Relaxed structures from a DFT study of interstitial Mo inside the layer in free-standing monolayer 2H-MoTe2

They can include metastable forms and reference structures, such as a clean host or a free molecule. Learned potentials proposed many of the starting structures, and made any amorphous part.

A slab (Mo37Te72, charge +2), relaxed in rev-vdW-DF2:
109
Lattice="21.2289 0 0 -10.6145 18.3848 0 0 0 20" pbc="T T F"
Te -1.768 5.287 8.041
Te -8.689 17.274 8.042
Te 5.154 17.275 8.042
Te 3.574 2.032 8.188
Te 14.12 2.032 8.189
Te 0.057 2.075 8.221
Te 7.094 2.051 8.179
Te 10.6 2.051 8.179
Te 17.636 2.076 8.223
Te 1.778 5.143 8.188
Te 5.316 5.112 8.195
Te 8.847 5.114 8.182
Te 12.377 5.112 8.196
Te 15.915 5.143 8.187
Te -3.555 8.212 8.196
Te 0.019 8.211 8.195
Te 3.554 8.181 8.179
Te 7.083 8.169 8.182
Te 10.61 8.169 8.182
Te 14.139 8.182 8.18
Te -5.303 11.238 8.177
Te -1.768 11.247 8.183
Te 1.767 11.238 8.178
Te 5.307 11.219 8.179
Te 8.847 11.227 8.197
Te 12.386 11.219 8.18
Te -7.05 14.265 8.197
Te -3.528 14.295 8.183
Te -0.008 14.295 8.182
Te 3.514 14.265 8.197
Te 7.05 14.276 8.189
Te 10.642 14.276 8.188
Te 8.847 17.299 8.224
Te -5.262 17.36 8.195
Te -1.768 17.36 8.179
Te 1.727 17.36 8.197
Mo 7.105 0.014 10
Mo 10.587 0.015 10
Mo 19.462 1.023 10
Mo 1.849 3.11 9.999
Mo 5.328 3.054 9.999
Mo 8.847 3.076 10
Mo 12.366 3.053 10
Mo 15.844 3.112 10
Mo -1.767 3.518 9.999
Mo -3.513 6.148 10
Mo -0.025 6.149 9.999
Mo 7.085 6.133 10
Mo 10.608 6.134 10
Mo 3.539 6.15 9.999
Mo 14.155 6.151 10
Mo -1.767 9.214 10
Mo 1.796 9.21 10
Mo 5.318 9.188 10
Mo 8.847 9.183 10
Mo 12.374 9.187 10
Mo 15.897 9.212 10
Mo 3.537 12.225 10
Mo 7.058 12.247 10.001
Mo 10.635 12.247 10.001
Mo 14.157 12.225 10
Mo -3.538 12.257 10
Mo 0.002 12.257 10
Mo 8.847 15.228 10.001
Mo -8.816 15.334 10
Mo -5.287 15.312 10
Mo -1.767 15.321 10
Mo 1.751 15.311 10.001
Mo 5.279 15.334 10.001
Mo -10.22 18.16 10
Mo 6.686 18.159 10.001
Mo -7.07 18.353 10
Mo 3.536 18.353 10.001
Te 3.574 2.032 11.811
Te 14.12 2.032 11.812
Te 0.057 2.076 11.779
Te 7.093 2.051 11.82
Te 10.6 2.051 11.821
Te 17.636 2.077 11.778
Te 1.778 5.143 11.811
Te 5.316 5.112 11.804
Te 8.847 5.114 11.817
Te 12.377 5.112 11.804
Te 15.915 5.144 11.813
Te -3.555 8.211 11.803
Te 0.019 8.211 11.804
Te 3.554 8.181 11.82
Te 7.083 8.168 11.818
Te 10.61 8.168 11.819
Te 14.139 8.182 11.82
Te -5.303 11.238 11.823
Te -1.768 11.246 11.817
Te 1.767 11.237 11.822
Te 5.307 11.218 11.821
Te 8.847 11.227 11.804
Te 12.386 11.218 11.821
Te -7.05 14.265 11.804
Te -3.528 14.295 11.817
Te -0.008 14.294 11.818
Te 3.514 14.264 11.804
Te 7.05 14.275 11.813
Te 10.643 14.276 11.813
Te 8.847 17.299 11.778
Te -5.262 17.36 11.805
Te -1.768 17.36 11.822
Te 1.727 17.36 11.805
Te -1.768 5.287 11.958
Te -8.689 17.275 11.959
Te 5.154 17.275 11.959

A slab (Mo37Te72, charge +1, net moment 1 μB), relaxed in rev-vdW-DF2:
109
Lattice="21.2289 0 0 -10.6145 18.3848 0 0 0 20" pbc="T T F"
Te 0 2.275 8.119
Te -1.774 5.313 8.089
Te 1.775 5.312 8.09
Te -5.16 17.28 8.082
Te 5.161 17.28 8.082
Te 7.065 2.032 8.191
Te 10.614 2.05 8.179
Te 14.163 2.032 8.191
Te 5.295 5.103 8.188
Te 8.84 5.104 8.199
Te 12.389 5.104 8.199
Te 15.934 5.104 8.188
Te -3.567 8.219 8.196
Te 3.567 8.22 8.196
Te 7.088 8.168 8.183
Te 10.615 8.168 8.182
Te 14.141 8.168 8.184
Te 0 8.264 8.179
Te -5.309 11.235 8.176
Te 5.309 11.235 8.176
Te 8.844 11.233 8.197
Te 12.385 11.233 8.197
Te -1.766 11.251 8.178
Te 1.766 11.251 8.178
Te -7.014 14.279 8.193
Te -3.492 14.26 8.177
Te 0 14.291 8.173
Te 3.492 14.26 8.177
Te 7.014 14.278 8.192
Te 10.614 14.285 8.159
Te -8.774 17.269 8.202
Te 8.773 17.269 8.202
Te -1.744 17.355 8.196
Te 1.743 17.355 8.196
Te 3.455 1.988 8.297
Te 17.773 1.988 8.297
Mo 10.615 0.018 10
Mo 1.442 0.869 10
Mo 19.786 0.871 10
Mo 8.843 3.048 10
Mo 12.385 3.049 10
Mo 5.313 3.07 10
Mo 15.916 3.071 10
Mo -1.699 3.472 10
Mo 1.699 3.47 10
Mo 7.057 6.13 10
Mo 10.615 6.133 10
Mo 14.172 6.13 10
Mo -3.533 6.164 10
Mo 0 6.23 10
Mo 3.534 6.164 10
Mo -1.776 9.231 10
Mo 1.776 9.232 10
Mo 5.337 9.214 10
Mo 8.85 9.181 10
Mo 12.378 9.181 10
Mo 15.892 9.214 10
Mo -7.054 12.245 10
Mo -3.533 12.236 10
Mo 3.532 12.236 10
Mo 7.054 12.245 10
Mo 0 12.264 10
Mo 10.614 12.269 10
Mo 8.827 15.197 10
Mo 12.4 15.197 10
Mo -5.21 15.316 10
Mo -1.748 15.295 10
Mo 1.748 15.296 10
Mo 5.211 15.316 10
Mo -6.805 18.102 10
Mo 6.804 18.104 10
Mo -3.533 18.361 10
Mo 3.533 18.36 10
Te 3.455 1.988 11.703
Te 17.773 1.988 11.704
Te 7.065 2.032 11.809
Te 10.614 2.05 11.821
Te 14.163 2.032 11.809
Te 5.295 5.103 11.812
Te 8.84 5.104 11.801
Te 12.388 5.104 11.801
Te 15.934 5.104 11.812
Te -3.567 8.22 11.804
Te 3.567 8.22 11.804
Te 7.088 8.168 11.816
Te 10.614 8.168 11.818
Te 14.141 8.168 11.816
Te 0 8.264 11.821
Te -5.309 11.236 11.824
Te 5.309 11.235 11.824
Te 8.844 11.233 11.803
Te 12.385 11.233 11.803
Te -1.766 11.251 11.821
Te 1.766 11.251 11.822
Te -7.014 14.279 11.807
Te -3.492 14.26 11.823
Te 0 14.291 11.827
Te 3.492 14.26 11.822
Te 7.014 14.278 11.808
Te 10.614 14.285 11.841
Te -8.774 17.269 11.798
Te 8.773 17.269 11.798
Te -1.744 17.355 11.803
Te 1.743 17.355 11.804
Te 0 2.275 11.881
Te -1.774 5.313 11.911
Te 1.775 5.312 11.911
Te -5.16 17.28 11.918
Te 5.16 17.28 11.918

A slab (Mo37Te72), relaxed in rev-vdW-DF2:
109
Lattice="21.2289 0 0 -10.6145 18.3848 0 0 0 20" pbc="T T F"
Te 0 2.319 8.122
Te -1.775 5.334 8.089
Te 1.775 5.334 8.089
Te 10.614 14.225 8.147
Te -5.189 17.282 8.085
Te 5.189 17.282 8.085
Te 7.055 2.031 8.194
Te 10.614 2.045 8.181
Te 14.174 2.031 8.194
Te 5.288 5.105 8.189
Te 8.837 5.098 8.201
Te 12.392 5.098 8.201
Te 15.941 5.105 8.189
Te -3.564 8.231 8.194
Te 3.564 8.231 8.194
Te 7.08 8.164 8.187
Te 10.614 8.158 8.182
Te 14.148 8.164 8.187
Te 0 8.281 8.178
Te -5.303 11.237 8.169
Te 5.303 11.237 8.169
Te 8.834 11.214 8.202
Te 12.395 11.214 8.202
Te -1.766 11.262 8.18
Te 1.766 11.262 8.18
Te -7.038 14.278 8.203
Te -3.504 14.266 8.182
Te 0 14.299 8.174
Te 3.504 14.266 8.182
Te 7.039 14.278 8.203
Te -8.842 17.27 8.232
Te 8.842 17.27 8.232
Te -1.753 17.356 8.2
Te 1.753 17.356 8.2
Te 3.445 1.99 8.293
Te 17.784 1.99 8.293
Mo 10.614 0.015 10
Mo 1.425 0.901 10
Mo 19.804 0.901 10
Mo 8.84 3.043 10
Mo 12.389 3.043 10
Mo 5.301 3.073 10
Mo 15.928 3.073 10
Mo -1.71 3.495 10
Mo 1.71 3.495 10
Mo 7.051 6.124 10
Mo 10.615 6.124 10
Mo 14.178 6.124 10
Mo -3.534 6.181 10
Mo 3.534 6.181 10
Mo 0 6.254 10
Mo -1.774 9.242 10
Mo 1.774 9.242 10
Mo 5.329 9.22 10
Mo 8.849 9.162 10
Mo 12.38 9.162 10
Mo 15.9 9.22 10
Mo -7.035 12.23 10
Mo -3.536 12.237 10
Mo 3.536 12.237 10
Mo 7.035 12.23 10
Mo 10.615 12.23 10
Mo 0 12.274 10
Mo 8.878 15.172 10
Mo 12.351 15.171 10
Mo -5.224 15.321 10
Mo -1.752 15.296 10
Mo 1.752 15.297 10
Mo 5.225 15.321 10
Mo -6.832 18.109 10
Mo 6.832 18.109 10
Mo -3.548 18.36 10
Mo 3.548 18.36 10
Te 3.445 1.99 11.707
Te 17.784 1.99 11.707
Te 7.055 2.031 11.806
Te 10.614 2.045 11.819
Te 14.174 2.031 11.806
Te 5.288 5.105 11.811
Te 8.837 5.098 11.799
Te 12.392 5.098 11.799
Te 15.941 5.105 11.811
Te -3.564 8.231 11.806
Te 3.564 8.231 11.806
Te 7.08 8.164 11.813
Te 10.614 8.158 11.818
Te 14.148 8.164 11.813
Te 0 8.281 11.822
Te -5.303 11.237 11.831
Te 5.303 11.237 11.831
Te 8.834 11.214 11.798
Te 12.395 11.214 11.798
Te -1.766 11.262 11.82
Te 1.766 11.262 11.82
Te -7.038 14.278 11.797
Te -3.504 14.266 11.818
Te 0 14.299 11.827
Te 3.504 14.266 11.818
Te 7.039 14.278 11.797
Te -8.842 17.27 11.768
Te 8.842 17.27 11.768
Te -1.753 17.356 11.8
Te 1.753 17.356 11.8
Te 0 2.319 11.878
Te -1.775 5.334 11.91
Te 1.775 5.334 11.91
Te 10.614 14.225 11.853
Te -5.189 17.282 11.915
Te 5.189 17.282 11.915

A slab (Mo37Te72, charge -1, net moment 1 μB), relaxed in rev-vdW-DF2:
109
Lattice="21.2289 0 0 -10.6145 18.3848 0 0 0 20" pbc="T T F"
Te -0.002 2.33 8.135
Te -1.781 5.34 8.085
Te 1.783 5.336 8.084
Te -5.187 17.279 8.087
Te 5.181 17.275 8.087
Te 7.05 2.027 8.192
Te 10.614 2.044 8.186
Te 14.177 2.022 8.195
Te 5.275 5.102 8.201
Te 8.834 5.094 8.202
Te 12.399 5.093 8.201
Te 15.961 5.102 8.207
Te -3.557 8.248 8.18
Te 3.556 8.243 8.186
Te 7.076 8.16 8.186
Te 10.616 8.152 8.187
Te 14.155 8.16 8.188
Te -0.002 8.278 8.201
Te -5.299 11.237 8.174
Te 5.297 11.235 8.174
Te 8.83 11.211 8.206
Te 12.398 11.211 8.202
Te -1.763 11.273 8.173
Te 1.761 11.27 8.171
Te 10.613 14.224 8.16
Te -7.031 14.271 8.194
Te -3.505 14.269 8.182
Te -0.002 14.302 8.175
Te 3.502 14.268 8.188
Te 7.029 14.267 8.188
Te -8.838 17.26 8.243
Te 8.83 17.258 8.249
Te -1.753 17.356 8.198
Te 1.746 17.354 8.193
Te 3.439 1.981 8.29
Te 17.792 1.979 8.287
Mo 10.614 0.009 10
Mo 1.42 0.899 10
Mo 19.805 0.901 10
Mo 8.834 3.04 10
Mo 12.392 3.041 10
Mo 15.934 3.046 10
Mo 5.296 3.054 10
Mo -1.734 3.499 10
Mo 1.732 3.498 10
Mo 7.051 6.125 10
Mo 10.617 6.115 10
Mo 14.177 6.124 10
Mo -3.505 6.228 10
Mo 0.005 6.228 10
Mo 3.515 6.212 10
Mo -5.321 9.217 10
Mo 5.324 9.215 10
Mo 8.843 9.157 10
Mo 12.386 9.161 10
Mo -1.791 9.268 10
Mo 1.785 9.266 10
Mo -7.033 12.232 10
Mo -3.527 12.243 10
Mo 3.524 12.236 10
Mo 7.028 12.234 10
Mo 10.617 12.222 10
Mo 0 12.276 10
Mo 8.845 15.149 10
Mo 12.376 15.158 10
Mo -5.228 15.316 10
Mo -1.753 15.3 10
Mo 1.746 15.304 10
Mo 5.234 15.311 10
Mo -6.827 18.113 10
Mo 6.816 18.118 10
Mo 3.533 18.341 10
Mo -3.543 18.353 10
Te 3.439 1.981 11.71
Te 17.792 1.979 11.713
Te 7.05 2.027 11.808
Te 10.614 2.044 11.814
Te 14.177 2.022 11.805
Te 5.275 5.102 11.799
Te 8.833 5.094 11.797
Te 12.399 5.093 11.799
Te 15.961 5.102 11.793
Te -3.556 8.248 11.82
Te 3.556 8.243 11.814
Te 7.076 8.159 11.814
Te 10.615 8.152 11.813
Te 14.155 8.16 11.812
Te -0.002 8.278 11.799
Te -5.299 11.237 11.826
Te 5.297 11.234 11.826
Te 8.83 11.211 11.794
Te 12.398 11.211 11.798
Te -1.763 11.273 11.827
Te 1.761 11.27 11.829
Te 10.613 14.224 11.84
Te -7.031 14.271 11.806
Te -3.504 14.269 11.818
Te -0.002 14.302 11.825
Te 3.502 14.267 11.812
Te 7.029 14.267 11.812
Te -8.838 17.26 11.757
Te 8.83 17.258 11.752
Te -1.753 17.356 11.802
Te 1.746 17.354 11.807
Te -0.002 2.33 11.865
Te -1.781 5.34 11.915
Te 1.783 5.336 11.916
Te -5.187 17.279 11.913
Te 5.181 17.275 11.913

A slab (Mo37Te72, charge -2, net moment 2 μB), relaxed in rev-vdW-DF2:
109
Lattice="21.2289 0 0 -10.6145 18.3848 0 0 0 20" pbc="T T F"
Te -0.001 2.342 8.141
Te -1.776 5.353 8.076
Te 1.776 5.352 8.076
Te -5.186 17.272 8.085
Te 5.186 17.273 8.084
Te 7.052 2.005 8.194
Te 10.614 2.037 8.19
Te 14.174 2.006 8.191
Te 5.253 5.1 8.224
Te 8.827 5.085 8.204
Te 12.402 5.084 8.204
Te 15.977 5.099 8.226
Te 10.615 8.145 8.193
Te 7.073 8.157 8.188
Te 14.156 8.156 8.188
Te -3.556 8.26 8.176
Te 0 8.289 8.213
Te 3.556 8.26 8.176
Te -5.302 11.24 8.178
Te 5.302 11.24 8.177
Te 8.833 11.21 8.203
Te 12.397 11.209 8.203
Te -1.763 11.28 8.171
Te 1.763 11.28 8.171
Te 10.615 14.227 8.162
Te -7.034 14.269 8.187
Te -3.505 14.272 8.189
Te 0 14.3 8.171
Te 3.505 14.272 8.188
Te 7.034 14.27 8.188
Te -1.746 17.346 8.192
Te 1.747 17.346 8.194
Te 3.427 1.984 8.292
Te 17.8 1.985 8.293
Te -8.832 17.264 8.254
Te 8.832 17.265 8.254
Mo 1.419 0.911 10
Mo 19.809 0.911 10
Mo 5.307 3.029 10
Mo 8.832 3.03 10
Mo 12.396 3.029 10
Mo 15.918 3.026 10
Mo -1.721 3.528 10
Mo 1.722 3.526 10
Mo 7.053 6.126 10
Mo 10.614 6.102 10
Mo 14.175 6.126 10
Mo 0 6.224 10
Mo -3.476 6.253 10
Mo 3.478 6.252 10
Mo -5.32 9.217 10
Mo 5.32 9.218 10
Mo 8.84 9.16 10
Mo 12.389 9.16 10
Mo -1.801 9.283 10
Mo 1.801 9.283 10
Mo -7.037 12.236 10
Mo -3.526 12.244 10
Mo 3.527 12.244 10
Mo 7.037 12.236 10
Mo 10.615 12.22 10
Mo 0 12.283 10
Mo 8.847 15.15 10
Mo 12.384 15.15 10
Mo -5.241 15.313 10
Mo -1.742 15.3 10
Mo 1.742 15.299 10
Mo 5.239 15.314 10
Mo -6.811 18.12 10
Mo 6.811 18.12 10
Mo -3.534 18.317 10
Mo 3.534 18.32 10
Mo -0.001 18.383 10
Te 3.427 1.984 11.707
Te 17.801 1.985 11.707
Te -8.832 17.264 11.746
Te 8.832 17.265 11.746
Te 7.052 2.005 11.806
Te 10.614 2.037 11.81
Te 14.174 2.006 11.808
Te 5.253 5.1 11.776
Te 8.827 5.085 11.796
Te 12.402 5.085 11.796
Te 15.977 5.099 11.774
Te 10.614 8.146 11.806
Te 7.073 8.157 11.811
Te 14.156 8.156 11.812
Te -3.556 8.26 11.824
Te 0 8.289 11.787
Te 3.556 8.26 11.824
Te -5.302 11.24 11.822
Te 5.302 11.24 11.822
Te 8.833 11.21 11.796
Te 12.397 11.209 11.796
Te -1.763 11.28 11.829
Te 1.763 11.28 11.828
Te 10.615 14.226 11.837
Te -7.034 14.269 11.812
Te -3.505 14.272 11.811
Te 0 14.3 11.828
Te 3.505 14.272 11.811
Te 7.034 14.27 11.811
Te -1.746 17.346 11.807
Te 1.747 17.346 11.806
Te 0 2.342 11.859
Te -1.776 5.353 11.924
Te 1.776 5.352 11.924
Te -5.186 17.272 11.915
Te 5.186 17.273 11.915
